Relaxed structures from a DFT study of interstitial H in amorphous In-Ga-Zn oxide (In:Ga:Zn = 5:1:6)

They can include metastable forms and reference structures, such as a clean host or a free molecule. Learned potentials proposed many of the starting structures, and made any amorphous part.

A periodic cell (Ga6HIn30O90Zn36, charge -1), relaxed in HSE06:
163
Lattice="12.7547 0 0 0 12.7547 0 0 0 12.7547" pbc="T T T"
Zn 12.458 8.404 0.025
In 7.671 11.538 0.009
In 1.305 11.586 0.026
O 7.324 0.853 0.153
O 2.031 1.051 0.239
In 8.813 2.427 0.249
Zn 4.794 10.155 0.331
Zn 10.283 6.087 0.431
O 0.941 4.304 0.481
O 6.938 3.391 0.651
Zn 9.825 9.508 0.668
In 11.809 3.415 0.759
O 3.21 11.35 1.078
Zn 3.045 4.546 1.507
In 6.413 5.211 1.484
O 9.176 11.236 1.503
O 4.753 1.212 1.613
O 6.949 7.334 1.578
O 9.956 7.721 1.609
O 12.729 12.082 1.63
O 0.374 7.705 1.712
O 3.573 8.535 1.735
O 6.213 10.063 1.675
Zn 0.567 5.737 1.784
In 10.6 0.311 1.941
In 6.769 1.114 2.126
In 1.225 1.272 2.136
O 12.058 1.966 2.153
O 11.534 5.078 2.159
O 8.922 1.769 2.311
O 4.739 4.788 2.633
O 2.37 2.891 2.74
In 5.382 8.482 2.746
O 8.085 5.05 2.779
Zn 7.799 10.487 2.798
O 2.162 5.735 2.862
Ga 2.959 11.078 2.855
In 11.528 7.83 3.068
In 2.021 7.881 3.138
In 8.399 7.055 3.207
In 4.388 2.63 3.336
O 1.626 9.96 3.438
O 7.186 12.258 3.469
O 6.429 2.542 3.601
In 12.67 11.257 3.564
O 1.883 12.594 3.566
O 11.254 9.743 3.691
In 8.354 3.241 3.786
O 4.355 10.662 3.948
O 10.73 12.532 3.897
Ga 11.276 4.833 3.999
O 8.252 9.017 4.01
Zn 1.754 4.127 4.141
O 6.17 7.077 4.094
O 10.356 6.507 4.174
Zn 8.731 0.064 4.543
O 3.593 7.772 4.506
Zn 5.532 12.148 4.546
O 10.184 3.563 4.632
In 4.457 5.828 4.566
O 0.357 7.592 4.555
O 4.275 0.99 4.694
O 0.126 4.681 4.893
O 3.576 3.998 4.991
Zn 9.722 9.849 4.985
Ga 2.605 0.416 5.191
O 8.35 1.728 5.499
Zn 12.652 9.202 5.595
In 3.456 9.61 5.629
O 12.685 11.232 5.711
Zn 11.068 12.265 5.832
O 1.803 1.825 6.015
Zn 0.458 6.269 6.028
O 9.218 11.491 5.97
O 8.261 6.438 6.072
Zn 10.087 6.997 6.088
In 6.565 7.671 6.072
Zn 10.054 2.396 6.232
O 10.789 8.832 6.312
O 5.421 9.42 6.262
O 2.953 11.728 6.336
O 6.208 12.434 6.355
Zn 3.424 2.838 6.548
O 1.633 9.254 6.623
O 5.01 6.277 6.684
O 11.259 1.068 6.897
In 6.678 1.706 6.852
O 6.534 3.733 6.955
O 11.528 6.173 7.048
Zn 8.157 4.816 7.119
Zn 0.331 1.79 7.274
Zn 1.231 11.218 7.307
Zn 7.838 11.733 7.291
Zn 4.478 12.427 7.347
O 9.685 3.748 7.556
O 1.719 6.485 7.611
O 4.599 1.579 7.749
Zn 3.581 7.065 7.799
H 7.146 8.21 7.76
Ga 11.203 4.651 7.926
Zn 5.679 9.78 8.139
O 12.743 3.583 8.154
O 3.451 3.882 8.173
Zn 10.84 9.014 8.177
O 0.595 0.08 8.318
Zn 1.122 8.311 8.285
In 5.471 4.857 8.351
O 7.487 0.691 8.541
Zn 1.744 4.724 8.553
Zn 11.37 12.634 8.565
O 3.982 8.796 8.672
O 7.353 10.578 8.754
O 7.592 5.42 9.019
Zn 7.823 7.34 9.046
O 4.708 11.411 8.97
O 10.775 10.812 9.135
O 1.36 10.242 9.155
Ga 4.048 2.353 9.376
O 9.536 8.199 9.408
O 12.277 8.262 9.371
O 4.34 6.239 9.525
O 10.689 1.18 9.818
O 10.864 5.032 9.774
Zn 8.795 1.126 9.899
Zn 1.558 0.194 9.969
In 3.237 10.307 10.041
In 6.307 12.255 10.016
O 2.41 1.926 10.056
Zn 12.303 3.657 10.131
O 5.161 3.703 10.157
Zn 4.933 7.947 10.235
In 8.877 10.078 10.175
O 1.325 4.537 10.445
Zn 10.945 7.082 10.37
O 6.768 8.226 10.392
In 12.414 10.156 10.447
In 8.912 4.68 10.549
O 5.054 1.165 10.785
O 8.316 12.062 10.811
O 8.163 2.765 10.898
O 2.749 11.965 11.191
O 12.718 12.222 11.203
Ga 11.529 0.86 11.392
In 4.137 5.352 11.399
O 12.495 2.444 11.623
O 4.088 9.124 11.564
In 6.119 2.683 11.705
O 8.982 6.41 11.699
In 1.895 2.881 11.841
Zn 0.882 5.844 11.765
O 11.919 6.642 12.045
O 11.129 9.564 11.991
O 5.657 11.58 12.021
O 1.187 9.564 12.139
O 8.274 9.554 12.175
O 5.901 5.936 12.301
O 2.605 6.491 12.271
In 7.333 7.587 12.264
In 4.09 0.276 12.6
O 3.701 3.696 12.592
O 10.065 4.08 12.654
Zn 2.702 8.334 12.717
O 10.345 0.956 12.753

A periodic cell (Ga6HIn30O90Zn36, charge -1), relaxed in r2SCAN:
163
Lattice="12.7547 0 0 0 12.7547 0 0 0 12.7547" pbc="T T T"
O 10.341 0.955 0.024
Zn 12.426 8.429 0.061
In 7.624 11.497 0.07
In 1.308 11.613 0.058
O 7.321 0.829 0.183
O 2.045 1.062 0.279
In 8.809 2.443 0.29
Zn 10.223 6.074 0.436
Zn 4.755 10.131 0.383
O 0.945 4.333 0.509
O 6.895 3.356 0.681
Zn 9.792 9.505 0.669
In 11.804 3.469 0.802
O 3.214 11.361 1.111
In 6.434 5.236 1.409
Zn 3.073 4.594 1.531
O 6.926 7.38 1.469
O 9.148 11.183 1.548
O 9.974 7.729 1.612
O 4.758 1.19 1.701
O 0.394 7.751 1.726
O 3.59 8.573 1.669
O 6.217 10.105 1.72
O 12.737 12.117 1.659
Zn 0.607 5.781 1.792
In 10.596 0.375 1.994
In 6.811 1.177 2.174
In 1.233 1.308 2.183
O 12.065 2.012 2.189
O 11.557 5.181 2.214
O 8.927 1.822 2.369
O 8.242 5.078 2.515
O 4.779 4.841 2.624
In 5.396 8.429 2.692
O 2.381 2.948 2.764
O 2.195 5.783 2.889
Zn 7.783 10.503 2.888
Ga 2.983 11.14 2.903
In 8.43 7.077 3.055
In 11.544 7.778 3.114
In 2.072 7.924 3.139
In 4.405 2.662 3.355
O 1.664 9.986 3.474
O 7.22 12.29 3.517
In 12.66 11.249 3.578
O 1.904 12.626 3.61
O 6.443 2.603 3.651
O 11.224 9.726 3.656
In 8.327 3.44 3.922
O 10.769 12.528 3.933
Ga 11.29 4.83 4.045
O 6.318 6.984 4.026
O 4.385 10.742 4.001
O 8.196 8.981 4.125
Zn 1.775 4.176 4.178
O 10.278 6.506 4.282
O 3.788 7.857 4.408
O 10.323 3.418 4.537
Zn 8.769 0.132 4.571
In 4.564 5.827 4.598
O 0.402 7.609 4.57
Zn 5.557 12.231 4.566
O 4.294 1.053 4.773
O 0.151 4.721 4.937
O 3.598 4.04 5.014
Zn 9.756 9.871 4.988
Ga 2.622 0.441 5.241
H 8.023 4.855 5.258
O 8.367 1.746 5.563
Zn 12.726 9.211 5.629
In 3.539 9.65 5.661
O 12.715 11.234 5.738
In 6.673 7.869 5.869
Zn 11.091 12.267 5.882
O 1.815 1.864 6.036
O 9.242 11.501 5.967
Zn 0.482 6.297 6.06
Zn 10.092 2.425 6.225
Zn 10.081 7.08 6.17
O 10.87 8.894 6.317
O 5.54 9.489 6.344
O 2.975 11.738 6.379
O 6.221 12.428 6.386
Zn 3.485 2.838 6.548
O 1.712 9.24 6.625
O 5.126 6.406 6.672
O 11.279 1.088 6.925
In 6.681 1.702 6.886
O 8.26 7.068 6.882
O 6.429 3.71 6.993
Zn 8.099 4.798 6.954
O 11.542 6.218 7.069
Zn 0.351 1.819 7.295
Zn 1.252 11.236 7.331
Zn 7.857 11.724 7.285
Zn 4.507 12.406 7.39
O 9.682 3.81 7.518
O 1.754 6.498 7.6
Zn 3.613 7.094 7.738
O 4.581 1.55 7.789
Ga 11.212 4.676 7.926
O 0.006 3.609 8.166
O 3.451 3.892 8.167
Zn 10.91 9.017 8.186
O 0.615 0.102 8.332
Zn 1.177 8.325 8.3
Zn 5.738 9.745 8.264
In 5.489 4.897 8.383
O 7.498 0.662 8.582
Zn 1.762 4.743 8.554
O 3.986 8.819 8.64
Zn 11.385 12.651 8.575
O 7.462 10.479 8.681
Zn 8.009 7.251 8.875
O 7.604 5.336 8.976
O 4.771 11.39 9.01
O 1.386 10.265 9.149
O 10.819 10.827 9.139
Ga 4.019 2.371 9.377
O 9.621 8.198 9.425
O 12.342 8.256 9.397
O 4.268 6.247 9.496
O 10.7 1.195 9.838
O 10.9 5.038 9.784
Zn 8.811 1.095 9.935
Zn 1.568 0.2 9.987
O 2.383 1.947 10.073
Zn 12.338 3.663 10.139
O 6.795 8.147 10.094
In 3.261 10.318 10.061
In 6.315 12.291 10.072
O 5.122 3.718 10.178
Zn 4.928 7.915 10.205
In 8.934 10.078 10.175
Zn 10.978 7.073 10.383
O 1.369 4.57 10.465
In 8.926 4.642 10.504
In 12.443 10.166 10.466
O 5.031 1.165 10.81
O 8.311 12.033 10.847
O 8.164 2.735 10.922
O 2.758 11.975 11.214
O 12.73 12.242 11.221
Ga 11.537 0.881 11.422
In 4.066 5.341 11.374
O 4.13 9.086 11.554
O 12.498 2.472 11.65
In 6.106 2.695 11.705
O 8.973 6.391 11.665
Zn 0.848 5.859 11.782
In 1.899 2.887 11.883
O 11.098 9.578 11.991
O 5.624 11.548 12.047
O 11.897 6.657 12.083
In 7.295 7.574 12.087
O 8.224 9.506 12.142
O 1.179 9.577 12.143
O 5.89 5.935 12.199
O 2.578 6.488 12.318
O 3.716 3.701 12.639
In 4.109 0.287 12.655
O 10.069 4.097 12.655
Zn 2.675 8.341 12.683

A periodic cell (Ga6HIn30O90Zn36, charge -1), relaxed in HSE06:
163
Lattice="12.7547 0 0 0 12.7547 0 0 0 12.7547" pbc="T T T"
In 7.682 11.546 0.032
O 10.348 0.962 0.05
Zn 12.431 8.431 0.063
In 1.325 11.616 0.065
O 7.356 0.875 0.17
O 2.062 1.071 0.281
In 8.832 2.483 0.295
Zn 10.226 6.095 0.395
Zn 4.784 10.17 0.383
O 0.95 4.365 0.5
O 6.926 3.416 0.603
Zn 9.772 9.494 0.647
In 11.832 3.501 0.814
O 3.223 11.368 1.125
In 6.427 5.242 1.396
O 6.94 7.37 1.456
O 9.093 11.145 1.529
Zn 3.07 4.57 1.555
O 9.976 7.721 1.605
O 4.791 1.215 1.673
O 0.377 7.748 1.739
O 3.548 8.514 1.7
O 0.012 12.145 1.666
Zn 0.613 5.791 1.806
O 6.145 10.05 1.773
In 10.636 0.482 2.026
In 6.831 1.177 2.158
In 1.266 1.298 2.182
O 12.118 2.047 2.19
O 11.578 5.174 2.238
O 8.934 1.852 2.36
O 8.204 5.089 2.54
O 4.785 4.845 2.62
In 5.367 8.354 2.653
O 2.4 2.934 2.773
O 2.197 5.779 2.903
Zn 7.734 10.482 2.857
Ga 2.967 11.132 2.912
In 8.428 7.082 3.038
In 11.534 7.774 3.115
In 2.05 7.921 3.165
In 4.421 2.662 3.354
O 1.63 9.986 3.437
O 7.199 12.292 3.493
O 6.455 2.612 3.602
In 12.645 11.242 3.555
O 1.917 12.632 3.614
O 11.231 9.716 3.659
In 8.311 3.463 3.932
O 10.756 12.523 3.905
O 6.281 6.986 4.02
O 4.338 10.764 4.046
Ga 11.292 4.829 4.057
O 8.195 8.963 4.104
Zn 1.779 4.164 4.185
O 10.278 6.505 4.274
O 3.75 7.845 4.442
O 10.304 3.426 4.533
Zn 8.734 0.118 4.568
In 4.537 5.828 4.591
O 0.387 7.607 4.576
Zn 5.548 12.238 4.563
O 4.301 1.069 4.771
O 0.152 4.714 4.945
O 3.611 4.036 5.011
Zn 9.745 9.853 4.978
Ga 2.638 0.438 5.241
H 7.991 4.862 5.256
O 8.346 1.738 5.561
Zn 12.718 9.224 5.614
In 3.546 9.646 5.679
O 12.713 11.244 5.71
In 6.642 7.833 5.864
O 9.236 11.496 5.946
Zn 11.085 12.27 5.854
O 1.828 1.856 6.036
Zn 0.468 6.295 6.07
Zn 10.077 2.413 6.215
Zn 10.073 7.085 6.162
O 10.865 8.896 6.322
O 5.521 9.436 6.391
O 2.984 11.751 6.394
O 6.221 12.422 6.387
Zn 3.495 2.83 6.551
O 1.711 9.264 6.624
O 5.122 6.373 6.665
O 11.271 1.075 6.919
In 6.688 1.68 6.909
O 8.244 7.085 6.87
O 6.429 3.675 7.03
Zn 8.089 4.775 6.963
O 11.523 6.208 7.069
Zn 0.348 1.81 7.277
Zn 1.254 11.245 7.322
Zn 7.849 11.693 7.273
Zn 4.517 12.392 7.412
O 9.683 3.801 7.508
O 1.755 6.499 7.609
O 4.59 1.536 7.808
Zn 3.627 7.065 7.753
Ga 11.207 4.666 7.92
O 12.746 3.599 8.159
O 3.455 3.875 8.177
Zn 10.913 9.033 8.19
O 0.622 0.105 8.336
Zn 1.213 8.345 8.309
Zn 5.745 9.698 8.31
In 5.492 4.876 8.394
O 7.499 0.652 8.59
Zn 1.761 4.735 8.559
Zn 11.405 12.661 8.592
O 3.95 8.795 8.683
O 7.48 10.463 8.682
Zn 8.003 7.263 8.863
O 7.599 5.341 8.97
O 4.792 11.363 9.029
O 1.395 10.287 9.171
O 10.826 10.83 9.156
Ga 4.027 2.366 9.385
O 9.622 8.197 9.428
O 12.357 8.281 9.384
O 4.286 6.215 9.5
O 10.886 5.032 9.774
Zn 8.829 1.1 9.924
O 10.719 1.187 9.865
Zn 1.572 0.2 9.999
O 2.409 1.935 10.102
Zn 12.32 3.641 10.133
O 6.755 8.137 10.07
In 3.263 10.322 10.076
In 6.322 12.282 10.071
O 5.138 3.7 10.192
Zn 4.888 7.893 10.243
In 8.945 10.078 10.165
Zn 11.018 7.076 10.338
O 1.335 4.542 10.455
In 8.918 4.659 10.478
In 12.449 10.172 10.478
O 5.056 1.152 10.816
O 8.32 12.036 10.823
O 8.21 2.749 10.906
O 2.776 11.975 11.229
O 12.741 12.246 11.24
In 4.07 5.329 11.381
Ga 11.547 0.88 11.453
O 4.143 9.123 11.575
O 12.501 2.473 11.671
In 6.17 2.658 11.667
O 8.921 6.362 11.67
Zn 0.852 5.863 11.755
In 1.89 2.894 11.882
O 11.107 9.588 11.996
O 11.897 6.671 12.057
In 7.283 7.583 12.066
O 8.208 9.509 12.105
O 5.673 11.585 12.078
O 5.835 6.007 12.224
O 2.574 6.54 12.195
O 1.176 9.595 12.157
O 3.676 3.725 12.637
In 4.115 0.299 12.657
O 10.102 4.106 12.676
Zn 2.687 8.357 12.693
